Relaxed surfaces of CsTa2Se4 (P-6m2)

Miller indices refer to the conventional cell with roughly a = 7.0 Å, c = 9.1 Å. A slab's termination, or an adsorbate's site, needn't be the most stable one. Unless it was free, the lattice is the bulk crystal's, which may come from another functional.

A (0001) slab with Se8Ta4 beyond the crystal's formula (6 Cs, 32 Se and 16 Ta atoms), relaxed in r2SCAN:
54
Lattice="7.0233 0 0 0 12.1647 0 0 0 34.527" pbc="T T F"
Cs 0 0.005 8.391
Se 0 4.059 11.005
Se 3.512 10.136 10.996
Se 1.758 1.023 11.123
Se 5.265 1.023 11.123
Se 3.512 4.081 11.107
Se 1.776 7.077 11.103
Se 5.247 7.077 11.103
Se 0 10.134 11.118
Ta 0 2.147 12.728
Ta 3.512 2.054 12.726
Ta 1.668 5.011 12.717
Ta 5.355 5.011 12.717
Ta 0 8.085 12.703
Ta 3.512 8.208 12.709
Ta 1.852 11.099 12.72
Ta 5.171 11.099 12.72
Se 1.745 1.008 14.331
Se 5.278 1.008 14.331
Se 3.512 4.079 14.343
Se 1.769 7.088 14.329
Se 5.254 7.088 14.329
Se 0 10.143 14.318
Se 0 4.061 14.465
Se 3.512 10.131 14.452
Cs 3.512 2.036 17.264
Cs 3.512 6.1 17.264
Cs 0 8.11 17.264
Cs 0 12.157 17.264
Se 0 4.061 20.062
Se 3.512 10.131 20.075
Se 1.745 1.008 20.196
Se 5.278 1.008 20.196
Se 3.512 4.079 20.184
Se 1.769 7.088 20.198
Se 5.254 7.088 20.198
Se 0 10.143 20.209
Ta 0 2.147 21.799
Ta 3.512 2.054 21.801
Ta 1.668 5.011 21.81
Ta 5.355 5.011 21.81
Ta 0 8.085 21.824
Ta 3.512 8.208 21.818
Ta 1.852 11.099 21.807
Ta 5.171 11.099 21.807
Se 1.758 1.023 23.404
Se 5.265 1.023 23.404
Se 3.512 4.081 23.42
Se 1.776 7.077 23.424
Se 5.247 7.077 23.424
Se 0 10.134 23.409
Se 0 4.059 23.522
Se 3.512 10.136 23.531
Cs 0 0.005 26.136

A (0001) slab with Se8Ta4 beyond the crystal's formula (2 Cs, 16 Se and 8 Ta atoms), relaxed in r2SCAN:
26
Lattice="7.0233 0 0 -3.5116 6.0824 0 0 0 28.9381" pbc="T T F"
Se 0 4.055 8.213
Se 1.734 1.001 8.316
Se 5.289 1.001 8.316
Se 3.512 4.08 8.316
Ta 3.512 2.027 9.897
Ta 0 2.136 9.921
Ta -1.662 5.014 9.921
Ta 1.662 5.014 9.921
Se 1.748 1.009 11.535
Se 5.276 1.009 11.535
Se 3.512 4.064 11.535
Se 0 4.055 11.671
Cs 0 0 14.469
Cs 3.512 2.027 14.469
Se 0 4.055 17.267
Se 1.748 1.009 17.403
Se 5.276 1.009 17.403
Se 3.512 4.064 17.403
Ta 3.512 2.027 19.041
Ta 0 2.136 19.018
Ta -1.662 5.014 19.018
Ta 1.662 5.014 19.018
Se 1.734 1.001 20.622
Se 5.289 1.001 20.622
Se 3.512 4.08 20.622
Se 0 4.055 20.725

A (0001) slab (4 Cs, 16 Se and 8 Ta atoms), relaxed in r2SCAN:
28
Lattice="7.0233 0 0 -3.5116 6.0824 0 0 0 34.527" pbc="T T F"
Cs 0 0 8.526
Se 0 4.055 10.989
Se 1.768 1.02 11.127
Se 5.256 1.02 11.127
Se 3.512 4.041 11.127
Ta 3.512 2.027 12.748
Ta 0 2.136 12.724
Ta -1.662 5.014 12.724
Ta 1.662 5.014 12.724
Se 1.737 1.003 14.339
Se 5.286 1.003 14.339
Se 3.512 4.077 14.339
Se 0 4.055 14.456
Cs 0 0 17.264
Cs 3.512 2.027 17.264
Se 0 4.055 20.071
Se 1.737 1.003 20.188
Se 5.286 1.003 20.188
Se 3.512 4.077 20.188
Ta 3.512 2.027 21.779
Ta 0 2.136 21.803
Ta -1.662 5.014 21.803
Ta 1.662 5.014 21.803
Se 1.768 1.02 23.4
Se 5.256 1.02 23.4
Se 3.512 4.041 23.4
Se 0 4.055 23.538
Cs 0 0 26.001

A (0001) slab (8 Cs, 32 Se and 16 Ta atoms), relaxed in r2SCAN:
56
Lattice="7.0233 0 0 0 12.1647 0 0 0 34.527" pbc="T T F"
Cs 0 0.114 8.498
Cs 0 6.304 8.497
Se 0 4.085 11.003
Se 3.512 10.203 10.989
Se 1.769 1.085 11.121
Se 5.254 1.085 11.121
Se 3.512 4.144 11.087
Se 1.802 7.165 11.124
Se 5.221 7.165 11.124
Se 0 10.184 11.099
Ta 3.512 2.119 12.727
Ta 0 2.185 12.733
Ta 1.673 5.076 12.718
Ta 5.35 5.076 12.718
Ta 0 8.163 12.721
Ta 3.512 8.304 12.74
Ta 1.847 11.158 12.715
Ta 5.177 11.158 12.715
Se 1.748 1.068 14.332
Se 5.275 1.068 14.332
Se 3.512 4.146 14.338
Se 1.768 7.15 14.335
Se 5.256 7.15 14.335
Se 0 10.212 14.322
Se 0 4.118 14.45
Se 3.512 10.218 14.463
Cs 0 0.071 17.254
Cs 3.512 2.099 17.265
Cs 3.512 6.153 17.273
Cs 0 8.181 17.262
Se 0 4.136 20.064
Se 3.512 10.2 20.077
Se 1.744 1.067 20.192
Se 5.279 1.067 20.192
Se 3.512 4.13 20.205
Se 1.763 7.15 20.195
Se 5.26 7.15 20.195
Se 0 10.229 20.189
Ta 3.512 2.081 21.806
Ta 0 2.222 21.787
Ta 1.665 5.075 21.812
Ta 5.358 5.075 21.812
Ta 0 8.201 21.8
Ta 3.512 8.267 21.794
Ta 1.838 11.158 21.809
Ta 5.185 11.158 21.809
Se 1.71 1.082 23.403
Se 5.314 1.082 23.403
Se 3.512 4.102 23.428
Se 1.743 7.167 23.406
Se 5.281 7.167 23.406
Se 0 10.226 23.44
Se 0 4.121 23.538
Se 3.512 10.168 23.524
Cs 3.512 0.221 26.03
Cs 3.512 6.196 26.029
